Relaxed structures: P63/mmc C(0001) on P42/n Ag4SiO4(101)

12 cells of C(0001) on 1 of Ag4SiO4(101), with [1-210] along [010]; the film is strained by +2.9% and +0.4% in the plane and +0.4% along its normal. The learned potential PET-MAD placed the film on the substrate, for up to three pairs of terminations. DFT then relaxed up to 6 Å on each side of the interface, with the rest of the substrate held and the rest of the film rigid, and the same atoms of each slab alone.

The interface (48 Ag, 96 C, 48 O and 12 Si atoms), relaxed in r2SCAN+rVV10:
204
Lattice="7.3961 0 0 0 8.7504 0 0 0 50.4" pbc="T T F"
O 0.759 3.264 7.37
Ag 1.616 1.443 7.554
Ag 5.052 5.008 7.604
O 2.464 8.317 7.724
O 4.976 0.315 8.225
Ag 4.138 2.467 8.316
Ag 0.98 6.978 8.305
O 7.091 5.389 8.631
Si 0.152 3.791 8.756
Si 3.741 8.165 8.758
O 4.182 6.602 8.893
O 6.176 2.993 9.189
Ag 2.92 4.978 9.459
Ag 6.529 0.443 9.637
O 1.25 3.72 9.984
O 3.211 8.69 10.243
Ag 2.342 1.916 10.353
Ag 6.147 6.161 10.458
Ag 5.088 3.384 11
O 0.452 0.692 11.287
Ag 1.316 7.492 11.397
O 2.425 5.73 11.745
Ag 4.534 0.236 11.861
O 4.966 6.502 12.22
Ag 0.804 4.439 12.285
O 6.903 2.802 12.646
Si 0 1.245 12.758
Si 3.698 5.62 12.758
O 4.191 4.064 12.87
O 6.14 0.334 13.278
Ag 2.895 2.44 13.282
Ag 6.593 6.607 13.612
O 1.256 1.167 13.804
Ag 2.408 8.172 14.14
O 3.205 6.187 14.212
Ag 6.106 3.588 14.47
Ag 4.989 0.779 14.998
Ag 1.29 4.945 15.328
O 0.493 6.93 15.256
O 2.442 3.2 15.664
Ag 4.501 6.51 15.855
Ag 0.803 1.926 16.186
O 4.954 4.033 16.19
O 6.903 0.303 16.598
Si 3.698 3.121 16.71
Si 0 7.497 16.71
O 4.191 1.565 16.822
O 6.14 6.585 17.23
Ag 2.895 8.692 17.235
Ag 6.593 4.108 17.565
O 1.256 7.418 17.757
Ag 2.408 5.673 18.092
O 3.205 3.688 18.164
Ag 6.106 1.089 18.422
Ag 4.989 7.03 18.95
O 0.493 4.431 19.208
Ag 1.29 2.446 19.28
O 2.442 0.701 19.616
Ag 4.501 4.011 19.808
O 4.954 1.534 20.143
Ag 0.803 8.178 20.138
O 6.903 6.555 20.551
Si 3.698 0.623 20.663
Si 0 4.998 20.663
O 4.191 7.816 20.775
O 6.14 4.086 21.183
Ag 2.895 6.193 21.187
Ag 6.593 1.609 21.517
O 1.256 4.919 21.709
Ag 2.408 3.174 22.045
O 3.205 1.189 22.117
Ag 6.106 7.341 22.375
Ag 4.989 4.531 22.903
O 0.493 1.933 23.161
Ag 1.29 8.698 23.233
O 2.442 6.953 23.569
Ag 4.501 1.512 23.76
Ag 0.803 5.679 24.09
O 4.954 7.786 24.095
O 6.903 4.056 24.503
Si 0 2.499 24.615
Si 3.698 6.874 24.615
O 4.191 5.317 24.727
O 6.126 1.614 25.146
Ag 2.923 3.643 25.076
Ag 6.567 7.883 25.495
O 1.263 2.392 25.643
Ag 2.408 0.647 26
O 3.246 7.43 26.09
Ag 6.045 4.788 26.334
Ag 4.948 1.962 26.917
Ag 1.308 6.173 26.974
O 0.479 8.208 27.117
O 2.492 4.389 27.366
Ag 4.554 7.727 27.777
Ag 0.779 3.213 27.921
O 4.963 5.229 28.099
O 6.893 1.588 28.436
Si 7.364 0.026 28.581
Si 3.63 4.394 28.56
O 4.149 2.831 28.791
Ag 2.794 1.274 29.065
Ag 6.928 5.658 29.142
O 6.157 7.875 29.181
O 1.279 8.697 29.579
Ag 2.149 6.812 29.673
O 3.007 4.987 29.913
Ag 6.112 2.884 30.067
C 2.451 0.793 32.538
C 4.913 0.792 32.505
C 7.385 0.789 32.517
C 1.219 1.527 32.527
C 3.681 1.531 32.524
C 6.151 1.52 32.483
C 1.225 2.98 32.526
C 3.68 2.983 32.532
C 6.147 2.985 32.454
C 4.907 3.725 32.501
C 7.391 3.72 32.486
C 4.912 5.176 32.53
C 7.38 5.171 32.511
C 6.147 5.909 32.515
C 6.146 7.361 32.519
C 4.911 8.092 32.525
C 7.38 8.091 32.532
C 2.452 3.719 32.558
C 2.45 5.171 32.588
C 1.218 5.902 32.567
C 3.682 5.906 32.575
C 1.215 7.356 32.563
C 3.68 7.356 32.559
C 2.447 8.092 32.565
C 0.056 0.72 35.931
C 2.522 0.722 35.934
C 4.987 0.723 35.929
C 0.054 2.174 35.93
C 2.519 2.175 35.932
C 4.986 2.176 35.927
C 1.286 2.909 35.933
C 3.752 2.909 35.93
C 6.219 2.911 35.927
C 1.289 4.361 35.936
C 3.753 4.362 35.934
C 6.218 4.364 35.927
C 0.056 5.097 35.931
C 2.521 5.098 35.938
C 4.985 5.098 35.931
C 0.056 6.55 35.93
C 2.52 6.551 35.938
C 4.986 6.55 35.934
C 1.288 7.285 35.935
C 3.753 7.285 35.938
C 6.219 7.284 35.931
C 1.29 8.737 35.933
C 3.755 8.738 35.933
C 6.218 8.736 35.931
C 0.056 0.702 39.303
C 2.521 0.702 39.303
C 4.986 0.702 39.303
C 1.288 1.434 39.303
C 3.753 1.434 39.303
C 6.219 1.434 39.303
C 1.288 2.889 39.303
C 3.753 2.889 39.303
C 6.219 2.889 39.303
C 0.055 3.621 39.303
C 2.521 3.621 39.303
C 4.986 3.621 39.303
C 0.056 5.077 39.303
C 2.521 5.077 39.303
C 4.986 5.077 39.303
C 1.288 5.809 39.303
C 3.753 5.809 39.303
C 6.219 5.809 39.303
C 1.288 7.265 39.303
C 3.753 7.265 39.303
C 6.219 7.265 39.303
C 0.055 7.996 39.303
C 2.521 7.996 39.303
C 4.986 7.996 39.303
C 0.033 0.68 42.83
C 2.499 0.68 42.83
C 4.964 0.68 42.83
C 0.034 2.135 42.83
C 2.499 2.135 42.83
C 4.964 2.135 42.83
C 1.266 2.867 42.83
C 3.732 2.867 42.83
C 6.197 2.867 42.83
C 1.266 4.322 42.83
C 3.732 4.322 42.83
C 6.197 4.322 42.83
C 0.033 5.055 42.83
C 2.499 5.055 42.83
C 4.964 5.055 42.83
C 0.034 6.51 42.83
C 2.499 6.51 42.83
C 4.964 6.51 42.83
C 1.266 7.243 42.83
C 3.732 7.243 42.83
C 6.197 7.243 42.83
C 1.266 8.698 42.83
C 3.732 8.698 42.83
C 6.197 8.698 42.83

The slab of P42/n Ag4SiO4(101) alone (48 Ag, 48 O and 12 Si atoms), relaxed in r2SCAN+rVV10:
108
Lattice="7.3961 0 0 0 8.7504 0 0 0 35.84" pbc="T T F"
O 0.759 3.264 6.602
Ag 1.616 1.443 6.785
Ag 5.052 5.008 6.836
O 2.464 8.317 6.956
O 4.976 0.315 7.457
Ag 4.138 2.467 7.548
Ag 0.98 6.978 7.536
O 7.091 5.389 7.863
Si 0.152 3.791 7.988
Si 3.741 8.165 7.99
O 4.182 6.602 8.125
O 6.176 2.993 8.421
Ag 2.92 4.978 8.69
Ag 6.529 0.443 8.868
O 1.25 3.72 9.216
O 3.211 8.69 9.475
Ag 2.342 1.916 9.584
Ag 6.147 6.161 9.69
Ag 5.088 3.384 10.231
O 0.452 0.692 10.518
Ag 1.316 7.492 10.629
O 2.425 5.73 10.977
Ag 4.534 0.236 11.093
Ag 0.804 4.439 11.517
O 4.966 6.502 11.451
O 6.903 2.802 11.877
Si 0 1.245 11.989
Si 3.698 5.62 11.989
O 4.191 4.064 12.101
O 6.14 0.334 12.509
Ag 2.895 2.44 12.514
Ag 6.593 6.607 12.844
O 1.256 1.167 13.036
O 3.205 6.187 13.444
Ag 2.408 8.172 13.371
Ag 6.106 3.588 13.701
Ag 4.989 0.779 14.229
O 0.493 6.93 14.487
Ag 1.29 4.945 14.559
O 2.442 3.2 14.895
Ag 4.501 6.51 15.087
Ag 0.803 1.926 15.417
O 4.954 4.033 15.422
O 6.903 0.303 15.83
Si 3.698 3.121 15.942
Si 0 7.497 15.942
O 4.191 1.565 16.054
O 6.14 6.585 16.462
Ag 2.895 8.692 16.466
Ag 6.593 4.108 16.796
O 1.256 7.418 16.988
Ag 2.408 5.673 17.324
O 3.205 3.688 17.396
Ag 6.106 1.089 17.654
Ag 4.989 7.03 18.182
O 0.493 4.431 18.44
Ag 1.29 2.446 18.512
O 2.442 0.701 18.848
Ag 4.501 4.011 19.039
O 4.954 1.534 19.374
Ag 0.803 8.178 19.369
O 6.903 6.555 19.782
Si 3.698 0.623 19.894
Si 0 4.998 19.894
O 4.191 7.816 20.006
O 6.14 4.086 20.414
Ag 2.895 6.193 20.419
Ag 6.593 1.609 20.749
O 1.256 4.919 20.941
O 3.205 1.189 21.348
Ag 2.408 3.174 21.276
Ag 6.106 7.341 21.606
Ag 4.989 4.531 22.134
O 0.493 1.933 22.392
Ag 1.29 8.698 22.464
O 2.442 6.953 22.8
Ag 4.501 1.512 22.992
Ag 0.803 5.679 23.322
O 4.954 7.786 23.327
O 6.903 4.056 23.734
Si 0 2.499 23.846
Si 3.698 6.874 23.846
O 4.191 5.317 23.959
Ag 2.916 3.657 24.312
O 6.13 1.612 24.384
Ag 6.577 7.874 24.72
O 1.271 2.392 24.864
Ag 2.399 0.639 25.22
O 3.239 7.425 25.318
Ag 6.004 4.755 25.59
Ag 4.938 1.937 26.143
Ag 1.329 6.186 26.221
O 0.489 8.182 26.349
O 2.448 4.397 26.623
Ag 4.551 7.682 26.971
Ag 0.792 3.137 27.134
O 4.918 5.131 27.406
O 6.921 1.527 27.69
Si 3.551 4.328 27.847
Si 7.357 8.71 27.829
O 4.023 2.736 27.98
Ag 2.734 1.137 28.289
Ag 6.932 5.668 28.298
O 6.115 7.82 28.369
O 1.238 8.555 28.861
Ag 6.066 3.113 29
Ag 2.083 6.673 29.043
O 2.955 4.855 29.24

The interface (48 Ag, 96 C, 48 O and 12 Si atoms), relaxed in r2SCAN+rVV10:
204
Lattice="7.3961 0 0 0 8.7504 0 0 0 50.4" pbc="T T F"
Ag 6.712 8.604 7.234
O 0.667 3.166 7.385
Ag 1.577 1.387 7.569
O 2.452 8.267 7.729
O 4.871 0.406 8.245
Ag 1.083 6.804 8.218
Ag 4.123 2.648 8.4
O 7.098 5.382 8.641
Si 0.122 3.794 8.767
Si 3.706 8.124 8.803
O 4.222 6.611 8.89
O 6.191 2.985 9.296
Ag 2.97 5.006 9.444
Ag 6.347 0.577 9.862
O 1.305 3.734 9.941
Ag 2.32 1.918 10.35
O 3.192 8.706 10.265
Ag 6.059 6.109 10.411
Ag 5.09 3.403 11.072
O 0.46 0.684 11.351
Ag 1.295 7.472 11.462
O 2.426 5.729 11.8
Ag 4.45 0.204 11.981
Ag 0.807 4.42 12.275
O 4.973 6.487 12.256
O 6.903 2.802 12.702
Si 0 1.245 12.814
Si 3.698 5.62 12.814
O 4.191 4.064 12.926
O 6.14 0.334 13.334
Ag 2.895 2.44 13.338
Ag 6.593 6.607 13.669
O 1.256 1.167 13.86
Ag 2.408 8.172 14.196
O 3.205 6.187 14.268
Ag 6.106 3.588 14.526
Ag 4.989 0.779 15.054
O 0.493 6.93 15.312
Ag 1.29 4.945 15.384
O 2.442 3.2 15.72
Ag 4.501 6.51 15.912
Ag 0.803 1.926 16.242
O 4.954 4.033 16.247
O 6.903 0.303 16.654
Si 3.698 3.121 16.766
Si 0 7.497 16.766
O 4.191 1.565 16.878
O 6.14 6.585 17.286
Ag 2.895 8.692 17.291
Ag 6.593 4.108 17.621
O 1.256 7.418 17.813
Ag 2.408 5.673 18.148
O 3.205 3.688 18.221
Ag 6.106 1.089 18.479
Ag 4.989 7.03 19.007
Ag 1.29 2.446 19.337
O 0.493 4.431 19.264
O 2.442 0.701 19.672
Ag 4.501 4.011 19.864
O 4.954 1.534 20.199
Ag 0.803 8.178 20.194
O 6.903 6.555 20.607
Si 3.698 0.623 20.719
Si 0 4.998 20.719
O 4.191 7.816 20.831
O 6.14 4.086 21.239
Ag 2.895 6.193 21.243
Ag 6.593 1.609 21.573
O 1.256 4.919 21.765
Ag 2.408 3.174 22.101
O 3.205 1.189 22.173
Ag 6.106 7.341 22.431
Ag 4.989 4.531 22.959
O 0.493 1.933 23.217
Ag 1.29 8.698 23.289
O 2.442 6.953 23.625
Ag 4.501 1.512 23.817
Ag 0.803 5.679 24.147
O 4.954 7.786 24.151
O 6.903 4.056 24.559
Si 0 2.499 24.671
Si 3.698 6.874 24.671
O 4.191 5.317 24.783
Ag 2.919 3.649 25.148
O 6.133 1.601 25.197
Ag 6.57 7.858 25.541
O 1.263 2.388 25.698
Ag 2.41 0.646 26.04
O 3.25 7.432 26.147
Ag 6.048 4.781 26.405
Ag 5.027 1.996 26.966
Ag 1.366 6.118 27.05
O 0.488 8.121 27.163
O 2.519 4.338 27.46
Ag 4.559 7.667 27.837
Ag 0.773 3.19 28.019
O 4.976 5.167 28.194
O 6.969 1.526 28.558
Si 0.018 8.707 28.625
Si 3.661 4.307 28.654
O 4.141 2.72 28.808
Ag 2.753 1.2 29.106
Ag 6.965 5.619 29.168
O 6.159 7.864 29.257
O 1.312 8.557 29.64
Ag 2.18 6.677 29.782
O 3.04 4.853 30.028
Ag 5.412 1.334 30.254
C 4.663 0.425 32.64
C 7.139 0.421 32.645
C 5.904 1.165 32.617
C 5.899 2.627 32.645
C 2.201 0.429 32.686
C 0.969 1.164 32.669
C 3.429 1.166 32.677
C 0.974 2.618 32.67
C 3.431 2.62 32.69
C 2.204 3.357 32.7
C 4.662 3.356 32.68
C 7.137 3.353 32.653
C 2.198 4.807 32.723
C 4.663 4.804 32.694
C 7.132 4.803 32.661
C 0.968 5.541 32.692
C 3.433 5.537 32.725
C 5.897 5.538 32.663
C 0.964 6.993 32.69
C 3.429 6.987 32.708
C 5.892 6.989 32.659
C 2.197 7.727 32.698
C 4.66 7.723 32.667
C 7.127 7.722 32.659
C 1.026 1.063 36.062
C 3.492 1.061 36.063
C 5.959 1.063 36.058
C 2.26 1.797 36.063
C 4.725 1.796 36.059
C 7.191 1.799 36.06
C 2.259 3.25 36.068
C 4.723 3.249 36.063
C 7.191 3.252 36.063
C 1.027 3.986 36.066
C 3.492 3.985 36.068
C 5.956 3.983 36.062
C 1.031 5.438 36.064
C 3.495 5.438 36.068
C 5.963 5.436 36.062
C 2.263 6.173 36.069
C 4.729 6.17 36.067
C 7.194 6.174 36.065
C 2.263 7.625 36.066
C 4.729 7.623 36.06
C 7.194 7.627 36.063
C 1.032 8.361 36.066
C 3.497 8.358 36.065
C 5.96 8.36 36.059
C 2.261 0.357 39.438
C 4.726 0.357 39.438
C 7.192 0.357 39.438
C 1.028 1.089 39.439
C 3.494 1.089 39.439
C 5.959 1.089 39.439
C 1.028 2.545 39.438
C 3.494 2.545 39.438
C 5.959 2.545 39.438
C 2.261 3.277 39.439
C 4.726 3.277 39.439
C 7.192 3.277 39.439
C 2.261 4.732 39.438
C 4.726 4.732 39.438
C 7.192 4.732 39.438
C 1.028 5.464 39.439
C 3.494 5.464 39.439
C 5.959 5.464 39.439
C 1.028 6.92 39.438
C 3.494 6.92 39.438
C 5.959 6.92 39.438
C 2.261 7.652 39.439
C 4.726 7.652 39.439
C 7.192 7.652 39.439
C 1.006 1.111 42.966
C 3.472 1.111 42.966
C 5.937 1.111 42.966
C 2.239 1.844 42.966
C 4.705 1.844 42.966
C 7.17 1.844 42.966
C 2.239 3.299 42.966
C 4.705 3.299 42.966
C 7.17 3.299 42.966
C 1.006 4.031 42.966
C 3.472 4.031 42.966
C 5.937 4.031 42.966
C 1.006 5.486 42.966
C 3.472 5.486 42.966
C 5.937 5.486 42.966
C 2.239 6.219 42.966
C 4.705 6.219 42.966
C 7.17 6.219 42.966
C 2.239 7.674 42.966
C 4.705 7.674 42.966
C 7.17 7.674 42.966
C 1.006 8.406 42.966
C 3.472 8.406 42.966
C 5.937 8.406 42.966

The slab of P42/n Ag4SiO4(101) alone (48 Ag, 48 O and 12 Si atoms), relaxed in r2SCAN+rVV10:
108
Lattice="7.3961 0 0 0 8.7504 0 0 0 36" pbc="T T F"
Ag 6.712 8.604 6.567
O 0.667 3.166 6.718
Ag 1.577 1.387 6.902
O 2.452 8.267 7.062
O 4.871 0.406 7.578
Ag 1.083 6.804 7.551
Ag 4.123 2.648 7.733
O 7.098 5.382 7.974
Si 0.122 3.794 8.1
Si 3.706 8.124 8.136
O 4.222 6.611 8.223
O 6.191 2.985 8.629
Ag 2.97 5.006 8.777
Ag 6.347 0.577 9.195
O 1.305 3.734 9.274
O 3.192 8.706 9.598
Ag 2.32 1.918 9.683
Ag 6.059 6.109 9.744
Ag 5.09 3.403 10.405
O 0.46 0.684 10.684
Ag 1.295 7.472 10.796
O 2.426 5.729 11.133
Ag 4.45 0.204 11.314
Ag 0.807 4.42 11.608
O 4.973 6.487 11.589
O 6.903 2.802 12.035
Si 0 1.245 12.147
Si 3.698 5.62 12.147
O 4.191 4.064 12.259
O 6.14 0.334 12.667
Ag 2.895 2.44 12.672
Ag 6.593 6.607 13.002
O 1.256 1.167 13.194
Ag 2.408 8.172 13.529
O 3.205 6.187 13.601
Ag 6.106 3.588 13.859
Ag 4.989 0.779 14.387
O 0.493 6.93 14.645
Ag 1.29 4.945 14.717
O 2.442 3.2 15.053
Ag 4.501 6.51 15.245
Ag 0.803 1.926 15.575
O 4.954 4.033 15.58
O 6.903 0.303 15.987
Si 3.698 3.121 16.099
Si 0 7.497 16.099
O 4.191 1.565 16.212
O 6.14 6.585 16.619
Ag 2.895 8.692 16.624
Ag 6.593 4.108 16.954
O 1.256 7.418 17.146
Ag 2.408 5.673 17.482
O 3.205 3.688 17.554
Ag 6.106 1.089 17.812
Ag 4.989 7.03 18.34
O 0.493 4.431 18.598
Ag 1.29 2.446 18.67
O 2.442 0.701 19.005
Ag 4.501 4.011 19.197
O 4.954 1.534 19.532
Ag 0.803 8.178 19.527
O 6.903 6.555 19.94
Si 3.698 0.623 20.052
Si 0 4.998 20.052
O 4.191 7.816 20.164
O 6.14 4.086 20.572
Ag 2.895 6.193 20.576
Ag 6.593 1.609 20.907
O 1.256 4.919 21.098
Ag 2.408 3.174 21.434
O 3.205 1.189 21.506
Ag 6.106 7.341 21.764
Ag 4.989 4.531 22.292
O 0.493 1.933 22.55
Ag 1.29 8.698 22.622
O 2.442 6.953 22.958
Ag 4.501 1.512 23.15
Ag 0.803 5.679 23.48
O 4.954 7.786 23.484
O 6.903 4.056 23.892
Si 0 2.499 24.004
Si 3.698 6.874 24.004
O 4.191 5.317 24.116
O 6.131 1.606 24.539
Ag 2.912 3.663 24.5
Ag 6.568 7.859 24.872
O 1.267 2.387 25.027
Ag 2.404 0.642 25.357
O 3.249 7.435 25.476
Ag 6.02 4.777 25.743
Ag 5.013 2.022 26.305
Ag 1.381 6.135 26.403
O 0.485 8.103 26.496
O 2.489 4.361 26.826
Ag 4.555 7.648 27.165
Ag 0.731 3.198 27.322
O 4.943 5.172 27.546
O 6.975 1.506 27.881
Si 3.624 4.329 28.033
Si 0.024 8.694 27.959
O 4.079 2.732 28.141
Ag 2.635 1.252 28.399
Ag 6.97 5.593 28.448
O 6.164 7.843 28.595
O 1.301 8.532 28.986
Ag 2.154 6.66 29.195
Ag 5.167 1.061 29.346
O 3.028 4.853 29.428
